Relaxed structures from a DFT study of the bcc Mo(110) / 15.5 O atoms per nm² / fcc Cu(111) junction

They can include metastable forms and reference structures, such as a clean host or a free molecule. Learned potentials proposed many of the starting structures, and made any amorphous part.

One of the parted halves (Mo55O10), relaxed in r2SCAN with the first 22 atoms held:
65
Lattice="6.7783 0 0 -0.1807 11.4159 0 0 0 34" pbc="T T F"
Mo 2.149 0.519 6.5
Mo 6.446 1.557 6.5
Mo 3.964 2.595 6.5
Mo 1.483 3.632 6.5
Mo 5.78 4.67 6.5
Mo 3.299 5.708 6.5
Mo 0.818 6.746 6.5
Mo 5.115 7.784 6.5
Mo 2.633 8.821 6.5
Mo 0.152 9.859 6.5
Mo 4.449 10.897 6.5
Mo 0 0 8.729
Mo 4.297 1.038 8.729
Mo 1.816 2.076 8.729
Mo 6.113 3.113 8.729
Mo 3.632 4.151 8.729
Mo 1.15 5.189 8.729
Mo 5.447 6.227 8.729
Mo 2.966 7.265 8.729
Mo 0.485 8.302 8.729
Mo 4.782 9.34 8.729
Mo 2.301 10.378 8.729
Mo 6.443 1.548 10.949
Mo 3.293 5.706 10.946
Mo 0.815 6.742 10.941
Mo 2.147 0.517 10.953
Mo 3.965 2.596 10.956
Mo 1.476 3.627 10.95
Mo 5.782 4.671 10.957
Mo 5.112 7.779 10.958
Mo 2.634 8.82 10.957
Mo 0.146 9.856 10.954
Mo 4.443 10.898 10.95
Mo 4.264 1.033 13.212
Mo 1.784 2.071 13.202
Mo 6.077 3.116 13.207
Mo 3.593 4.146 13.194
Mo 1.128 5.195 13.197
Mo 5.41 6.217 13.18
Mo 2.905 7.249 13.203
Mo 0.455 8.298 13.187
Mo 4.743 9.32 13.213
Mo 2.266 10.369 13.207
Mo 6.561 11.414 13.204
Mo 1.394 3.586 15.44
Mo 5.687 4.594 15.371
Mo 4.999 7.759 15.365
Mo 2.484 8.823 15.444
Mo 2.037 0.47 15.454
Mo 6.351 1.493 15.459
Mo 3.852 2.533 15.456
Mo 3.268 5.672 15.493
Mo 0.687 6.688 15.476
Mo 0.041 9.821 15.45
Mo 4.341 10.874 15.464
O 0.467 0.075 16.622
O 4.776 1.123 16.627
O 2.297 2.157 16.616
O 6.581 3.213 16.572
O 4.159 4.256 16.598
O 1.59 5.297 16.594
O 3.468 7.369 16.568
O 0.916 8.352 16.601
O 5.24 9.398 16.573
O 2.775 10.463 16.624

One of the parted halves (Cu67O2), relaxed in r2SCAN with the first 28 atoms held:
69
Lattice="6.7783 0 0 -0.1807 11.4159 0 0 0 34" pbc="T T F"
Cu 2.81 0.64 24.774
Cu 0.376 1.455 24.774
Cu 4.721 2.27 24.774
Cu 2.287 3.086 24.774
Cu 6.632 3.901 24.774
Cu 4.198 4.717 24.774
Cu 1.764 5.532 24.774
Cu 6.109 6.348 24.774
Cu 3.675 7.163 24.774
Cu 1.241 7.978 24.774
Cu 5.586 8.794 24.774
Cu 3.152 9.609 24.774
Cu 0.719 10.425 24.774
Cu 5.063 11.24 24.774
Cu 1.379 0.405 26.839
Cu 5.724 1.22 26.839
Cu 3.29 2.036 26.839
Cu 0.856 2.851 26.839
Cu 5.201 3.667 26.839
Cu 2.767 4.482 26.839
Cu 0.334 5.297 26.839
Cu 4.678 6.113 26.839
Cu 2.244 6.928 26.839
Cu 6.589 7.744 26.839
Cu 4.155 8.559 26.839
Cu 1.721 9.374 26.839
Cu 6.066 10.19 26.839
Cu 3.632 11.005 26.839
O 0.549 2.064 18.098
Cu 6.392 0.526 18.442
Cu 5.74 8.569 18.535
O 5.195 10.392 18.459
Cu 2.187 2.89 18.617
Cu 6.534 3.747 18.567
Cu 4.125 4.592 18.648
Cu 1.744 5.41 18.636
Cu 6.11 6.19 18.638
Cu 3.703 7.049 18.648
Cu 1.353 7.866 18.647
Cu 4.54 2.181 18.749
Cu 3.394 9.552 18.686
Cu 5.992 10.133 20.53
Cu 1.306 0.295 20.63
Cu 6.569 7.651 20.638
Cu 1.702 9.308 20.577
Cu 5.638 1.129 20.73
Cu 3.194 1.918 20.71
Cu 0.779 2.715 20.713
Cu 5.147 3.558 20.689
Cu 2.702 4.343 20.655
Cu 0.287 5.155 20.653
Cu 4.648 5.996 20.683
Cu 2.215 6.809 20.673
Cu 4.126 8.44 20.701
Cu 3.537 10.954 20.702
Cu 6.666 0.046 22.7
Cu 4.226 0.877 22.746
Cu 1.788 1.683 22.733
Cu 6.14 2.51 22.746
Cu 3.708 3.331 22.737
Cu 1.286 4.14 22.725
Cu 5.632 4.955 22.727
Cu 3.197 5.767 22.714
Cu 0.755 6.589 22.704
Cu 5.112 7.402 22.723
Cu 2.663 8.219 22.719
Cu 0.231 9.045 22.659
Cu 4.589 9.851 22.707
Cu 2.131 10.656 22.711

One of the parted halves (Mo55O11), relaxed in r2SCAN with the first 22 atoms held:
66
Lattice="6.7783 0 0 -0.1807 11.4159 0 0 0 34" pbc="T T F"
Mo 2.149 0.519 6.5
Mo 6.446 1.557 6.5
Mo 3.964 2.595 6.5
Mo 1.483 3.632 6.5
Mo 5.78 4.67 6.5
Mo 3.299 5.708 6.5
Mo 0.818 6.746 6.5
Mo 5.115 7.784 6.5
Mo 2.633 8.821 6.5
Mo 0.152 9.859 6.5
Mo 4.449 10.897 6.5
Mo 0 0 8.729
Mo 4.297 1.038 8.729
Mo 1.816 2.076 8.729
Mo 6.113 3.113 8.729
Mo 3.632 4.151 8.729
Mo 1.15 5.189 8.729
Mo 5.447 6.227 8.729
Mo 2.966 7.265 8.729
Mo 0.485 8.302 8.729
Mo 4.782 9.34 8.729
Mo 2.301 10.378 8.729
Mo 2.143 0.516 10.95
Mo 6.44 1.554 10.95
Mo 3.959 2.592 10.95
Mo 1.478 3.63 10.95
Mo 5.775 4.667 10.95
Mo 3.294 5.705 10.95
Mo 0.812 6.743 10.95
Mo 5.109 7.781 10.95
Mo 2.628 8.819 10.95
Mo 0.147 9.856 10.95
Mo 4.444 10.894 10.951
Mo 4.255 1.03 13.202
Mo 1.773 2.068 13.202
Mo 6.07 3.106 13.202
Mo 3.589 4.144 13.202
Mo 1.108 5.182 13.202
Mo 5.405 6.219 13.202
Mo 2.923 7.257 13.202
Mo 0.442 8.295 13.202
Mo 4.739 9.333 13.202
Mo 2.258 10.371 13.202
Mo 6.555 11.408 13.202
Mo 2.03 0.472 15.451
Mo 6.327 1.51 15.451
Mo 3.845 2.548 15.451
Mo 1.364 3.585 15.451
Mo 5.661 4.623 15.45
Mo 3.18 5.661 15.45
Mo 0.699 6.699 15.451
Mo 4.996 7.736 15.451
Mo 2.514 8.774 15.45
Mo 0.033 9.812 15.45
Mo 4.33 10.85 15.451
O 0.455 0.081 16.604
O 4.752 1.119 16.604
O 2.271 2.157 16.604
O 6.568 3.195 16.604
O 4.087 4.232 16.604
O 1.605 5.27 16.604
O 5.902 6.308 16.604
O 3.421 7.346 16.604
O 0.94 8.384 16.604
O 5.237 9.421 16.604
O 2.756 10.459 16.604

One of the parted halves (Cu67O), relaxed in r2SCAN with the first 28 atoms held:
68
Lattice="6.7783 0 0 -0.1807 11.4159 0 0 0 34" pbc="T T F"
Cu 2.81 0.64 24.774
Cu 0.376 1.455 24.774
Cu 4.721 2.27 24.774
Cu 2.287 3.086 24.774
Cu 6.632 3.901 24.774
Cu 4.198 4.717 24.774
Cu 1.764 5.532 24.774
Cu 6.109 6.348 24.774
Cu 3.675 7.163 24.774
Cu 1.241 7.978 24.774
Cu 5.586 8.794 24.774
Cu 3.152 9.609 24.774
Cu 0.719 10.425 24.774
Cu 5.063 11.24 24.774
Cu 1.379 0.405 26.839
Cu 5.724 1.22 26.839
Cu 3.29 2.036 26.839
Cu 0.856 2.851 26.839
Cu 5.201 3.667 26.839
Cu 2.767 4.482 26.839
Cu 0.334 5.297 26.839
Cu 4.678 6.113 26.839
Cu 2.244 6.928 26.839
Cu 6.589 7.744 26.839
Cu 4.155 8.559 26.839
Cu 1.721 9.374 26.839
Cu 6.066 10.19 26.839
Cu 3.632 11.005 26.839
O 2.581 8.221 17.531
Cu 3.639 6.993 18.509
Cu 1.099 7.857 18.575
Cu 3.215 9.573 18.625
Cu 4.621 2.161 18.716
Cu 2.231 2.993 18.71
Cu 6.553 3.759 18.686
Cu 4.143 4.582 18.654
Cu 1.671 5.374 18.667
Cu 6.033 6.209 18.662
Cu 5.554 8.685 18.71
Cu 5.045 11.167 18.734
Cu 1.329 0.306 20.602
Cu 4.583 6.026 20.648
Cu 1.656 9.299 20.629
Cu 3.568 10.93 20.627
Cu 5.707 1.126 20.657
Cu 3.215 1.907 20.681
Cu 0.801 2.717 20.672
Cu 5.142 3.548 20.701
Cu 2.703 4.373 20.696
Cu 0.269 5.18 20.697
Cu 2.183 6.834 20.655
Cu 6.552 7.636 20.662
Cu 4.081 8.472 20.68
Cu 6.045 10.093 20.663
Cu 6.677 0.061 22.71
Cu 4.247 0.877 22.722
Cu 1.803 1.686 22.721
Cu 6.148 2.509 22.733
Cu 3.708 3.325 22.734
Cu 1.274 4.133 22.738
Cu 5.613 4.962 22.717
Cu 3.184 5.775 22.723
Cu 0.755 6.587 22.722
Cu 5.099 7.404 22.712
Cu 2.662 8.22 22.721
Cu 0.238 9.031 22.718
Cu 4.582 9.851 22.723
Cu 2.152 10.666 22.691

One of the parted halves (Mo54O10), relaxed in r2SCAN with the first 22 atoms held:
64
Lattice="6.7783 0 0 -0.1807 11.4159 0 0 0 34" pbc="T T F"
Mo 2.149 0.519 6.5
Mo 6.446 1.557 6.5
Mo 3.964 2.595 6.5
Mo 1.483 3.632 6.5
Mo 5.78 4.67 6.5
Mo 3.299 5.708 6.5
Mo 0.818 6.746 6.5
Mo 5.115 7.784 6.5
Mo 2.633 8.821 6.5
Mo 0.152 9.859 6.5
Mo 4.449 10.897 6.5
Mo 0 0 8.729
Mo 4.297 1.038 8.729
Mo 1.816 2.076 8.729
Mo 6.113 3.113 8.729
Mo 3.632 4.151 8.729
Mo 1.15 5.189 8.729
Mo 5.447 6.227 8.729
Mo 2.966 7.265 8.729
Mo 0.485 8.302 8.729
Mo 4.782 9.34 8.729
Mo 2.301 10.378 8.729
Mo 3.963 2.597 10.943
Mo 5.781 4.676 10.945
Mo 3.294 5.703 10.946
Mo 0.816 6.744 10.947
Mo 4.439 10.881 10.929
Mo 2.147 0.509 10.955
Mo 6.463 1.562 10.957
Mo 1.468 3.615 10.968
Mo 5.115 7.781 10.957
Mo 2.623 8.833 10.97
Mo 0.165 9.864 10.96
Mo 4.288 1.034 13.106
Mo 6.556 11.406 13.135
Mo 1.806 2.003 13.248
Mo 6.067 3.093 13.232
Mo 3.609 4.15 13.163
Mo 1.114 5.176 13.218
Mo 5.417 6.216 13.206
Mo 2.945 7.267 13.2
Mo 0.45 8.309 13.224
Mo 4.764 9.337 13.16
Mo 2.302 10.434 13.253
Mo 3.743 2.529 15.265
Mo 6.363 1.531 15.415
O 1.652 1.817 15.436
Mo 1.325 3.785 15.443
Mo 3.2 5.616 15.439
Mo 5.058 7.697 15.434
Mo 2.588 8.576 15.406
Mo 0.113 9.853 15.405
O 2.096 10.497 15.399
Mo 4.464 10.883 15.364
Mo 5.616 4.589 15.473
Mo 0.701 6.732 15.472
O 4.656 1.151 16.422
O 5.306 9.436 16.513
O 6.596 3.18 16.63
O 4.011 4.145 16.574
O 1.603 5.32 16.641
O 5.917 6.27 16.622
O 3.477 7.293 16.607
O 1.006 8.423 16.617

One of the parted halves (Cu67MoO2), relaxed in r2SCAN with the first 28 atoms held:
70
Lattice="6.7783 0 0 -0.1807 11.4159 0 0 0 34" pbc="T T F"
Cu 2.81 0.64 24.774
Cu 0.376 1.455 24.774
Cu 4.721 2.27 24.774
Cu 2.287 3.086 24.774
Cu 6.632 3.901 24.774
Cu 4.198 4.717 24.774
Cu 1.764 5.532 24.774
Cu 6.109 6.348 24.774
Cu 3.675 7.163 24.774
Cu 1.241 7.978 24.774
Cu 5.586 8.794 24.774
Cu 3.152 9.609 24.774
Cu 0.719 10.425 24.774
Cu 5.063 11.24 24.774
Cu 1.379 0.405 26.839
Cu 5.724 1.22 26.839
Cu 3.29 2.036 26.839
Cu 0.856 2.851 26.839
Cu 5.201 3.667 26.839
Cu 2.767 4.482 26.839
Cu 0.334 5.297 26.839
Cu 4.678 6.113 26.839
Cu 2.244 6.928 26.839
Cu 6.589 7.744 26.839
Cu 4.155 8.559 26.839
Cu 1.721 9.374 26.839
Cu 6.066 10.19 26.839
Cu 3.632 11.005 26.839
O 2.849 1.433 17.608
O 0.175 11.129 17.585
Mo 1.885 0.091 18.351
Cu 4.511 2.079 18.65
Cu 2.14 2.987 18.616
Cu 4.127 4.595 18.644
Cu 1.685 5.408 18.64
Cu 6.074 6.212 18.628
Cu 3.636 7.014 18.626
Cu 1.243 7.873 18.634
Cu 3.219 9.467 18.586
Cu 5.266 11.06 18.589
Cu 6.496 3.758 18.671
Cu 5.562 8.593 18.672
Cu 3.604 10.945 20.521
Cu 5.681 1.113 20.614
Cu 0.786 2.724 20.649
Cu 1.671 9.346 20.575
Cu 1.308 0.341 20.74
Cu 3.195 1.918 20.714
Cu 5.111 3.518 20.653
Cu 2.689 4.365 20.659
Cu 0.267 5.17 20.678
Cu 4.623 5.999 20.676
Cu 2.197 6.844 20.669
Cu 6.572 7.633 20.67
Cu 4.115 8.465 20.67
Cu 6.045 10.08 20.676
Cu 6.657 0.064 22.734
Cu 4.241 0.871 22.71
Cu 6.145 2.504 22.711
Cu 3.709 3.327 22.728
Cu 1.275 4.135 22.722
Cu 5.618 4.947 22.716
Cu 3.184 5.773 22.715
Cu 0.76 6.581 22.721
Cu 5.108 7.405 22.722
Cu 2.668 8.229 22.704
Cu 0.252 9.035 22.711
Cu 4.575 9.854 22.707
Cu 2.17 10.666 22.702
Cu 1.795 1.704 22.759

One of the parted halves (Mo54O9), relaxed in r2SCAN with the first 22 atoms held:
63
Lattice="6.7783 0 0 -0.1807 11.4159 0 0 0 34" pbc="T T F"
Mo 2.149 0.519 6.5
Mo 6.446 1.557 6.5
Mo 3.964 2.595 6.5
Mo 1.483 3.632 6.5
Mo 5.78 4.67 6.5
Mo 3.299 5.708 6.5
Mo 0.818 6.746 6.5
Mo 5.115 7.784 6.5
Mo 2.633 8.821 6.5
Mo 0.152 9.859 6.5
Mo 4.449 10.897 6.5
Mo 0 0 8.729
Mo 4.297 1.038 8.729
Mo 1.816 2.076 8.729
Mo 6.113 3.113 8.729
Mo 3.632 4.151 8.729
Mo 1.15 5.189 8.729
Mo 5.447 6.227 8.729
Mo 2.966 7.265 8.729
Mo 0.485 8.302 8.729
Mo 4.782 9.34 8.729
Mo 2.301 10.378 8.729
Mo 3.963 2.603 10.945
Mo 5.78 4.671 10.944
Mo 0.811 6.737 10.948
Mo 0.162 9.863 10.946
Mo 4.442 10.882 10.939
Mo 2.152 0.511 10.964
Mo 6.462 1.564 10.963
Mo 1.473 3.614 10.973
Mo 3.297 5.704 10.954
Mo 5.112 7.784 10.953
Mo 2.619 8.829 10.951
Mo 4.302 1.022 13.121
Mo 4.752 9.327 13.129
Mo 6.57 11.406 13.137
Mo 6.074 3.1 13.242
Mo 3.612 4.16 13.18
Mo 1.115 5.181 13.22
Mo 5.409 6.229 13.218
Mo 2.943 7.279 13.2
Mo 0.455 8.314 13.189
Mo 2.274 10.426 13.24
Mo 1.829 2.007 13.27
Mo 3.766 2.575 15.314
Mo 0.075 9.82 15.294
Mo 4.436 10.862 15.291
Mo 6.37 1.55 15.407
O 1.654 1.817 15.45
Mo 3.2 5.628 15.441
Mo 0.716 6.737 15.441
Mo 5.073 7.733 15.394
Mo 2.645 8.623 15.425
O 2.222 10.545 15.412
Mo 1.342 3.788 15.456
Mo 5.636 4.594 15.489
O 4.651 1.116 16.388
O 4.029 4.166 16.603
O 1.61 5.34 16.644
O 5.919 6.312 16.59
O 3.527 7.323 16.609
O 0.983 8.463 16.557
O 6.61 3.192 16.652

One of the parted halves (Cu67MoO3), relaxed in r2SCAN with the first 28 atoms held:
71
Lattice="6.7783 0 0 -0.1807 11.4159 0 0 0 34" pbc="T T F"
Cu 2.81 0.64 24.774
Cu 0.376 1.455 24.774
Cu 4.721 2.27 24.774
Cu 2.287 3.086 24.774
Cu 6.632 3.901 24.774
Cu 4.198 4.717 24.774
Cu 1.764 5.532 24.774
Cu 6.109 6.348 24.774
Cu 3.675 7.163 24.774
Cu 1.241 7.978 24.774
Cu 5.586 8.794 24.774
Cu 3.152 9.609 24.774
Cu 0.719 10.425 24.774
Cu 5.063 11.24 24.774
Cu 1.379 0.405 26.839
Cu 5.724 1.22 26.839
Cu 3.29 2.036 26.839
Cu 0.856 2.851 26.839
Cu 5.201 3.667 26.839
Cu 2.767 4.482 26.839
Cu 0.334 5.297 26.839
Cu 4.678 6.113 26.839
Cu 2.244 6.928 26.839
Cu 6.589 7.744 26.839
Cu 4.155 8.559 26.839
Cu 1.721 9.374 26.839
Cu 6.066 10.19 26.839
Cu 3.632 11.005 26.839
O 6.428 0.295 17.337
O 2.186 1.611 17.332
O 1.882 10.159 17.373
Mo 1.3 0.225 17.972
Cu 2.221 3.015 18.629
Cu 1.704 5.437 18.648
Cu 6.054 6.249 18.64
Cu 3.151 9.474 18.627
Cu 4.655 2.2 18.7
Cu 6.547 3.841 18.68
Cu 4.149 4.63 18.65
Cu 3.616 7.037 18.653
Cu 1.174 7.86 18.659
Cu 5.518 8.637 18.695
Cu 5.052 11.118 18.678
Cu 1.322 0.306 20.551
Cu 0.794 2.718 20.644
Cu 3.576 10.937 20.6
Cu 5.687 1.116 20.657
Cu 3.224 1.91 20.662
Cu 5.137 3.549 20.682
Cu 2.695 4.362 20.659
Cu 0.277 5.183 20.693
Cu 4.62 6.014 20.695
Cu 2.189 6.846 20.679
Cu 6.546 7.641 20.689
Cu 4.084 8.491 20.67
Cu 1.648 9.303 20.652
Cu 6.044 10.088 20.654
Cu 6.684 0.065 22.708
Cu 4.24 0.876 22.718
Cu 1.803 1.684 22.706
Cu 6.154 2.505 22.722
Cu 3.709 3.322 22.726
Cu 1.279 4.129 22.729
Cu 5.617 4.949 22.725
Cu 3.181 5.768 22.718
Cu 0.759 6.579 22.729
Cu 5.097 7.413 22.721
Cu 2.667 8.23 22.723
Cu 0.235 9.038 22.725
Cu 4.582 9.861 22.72
Cu 2.155 10.674 22.693
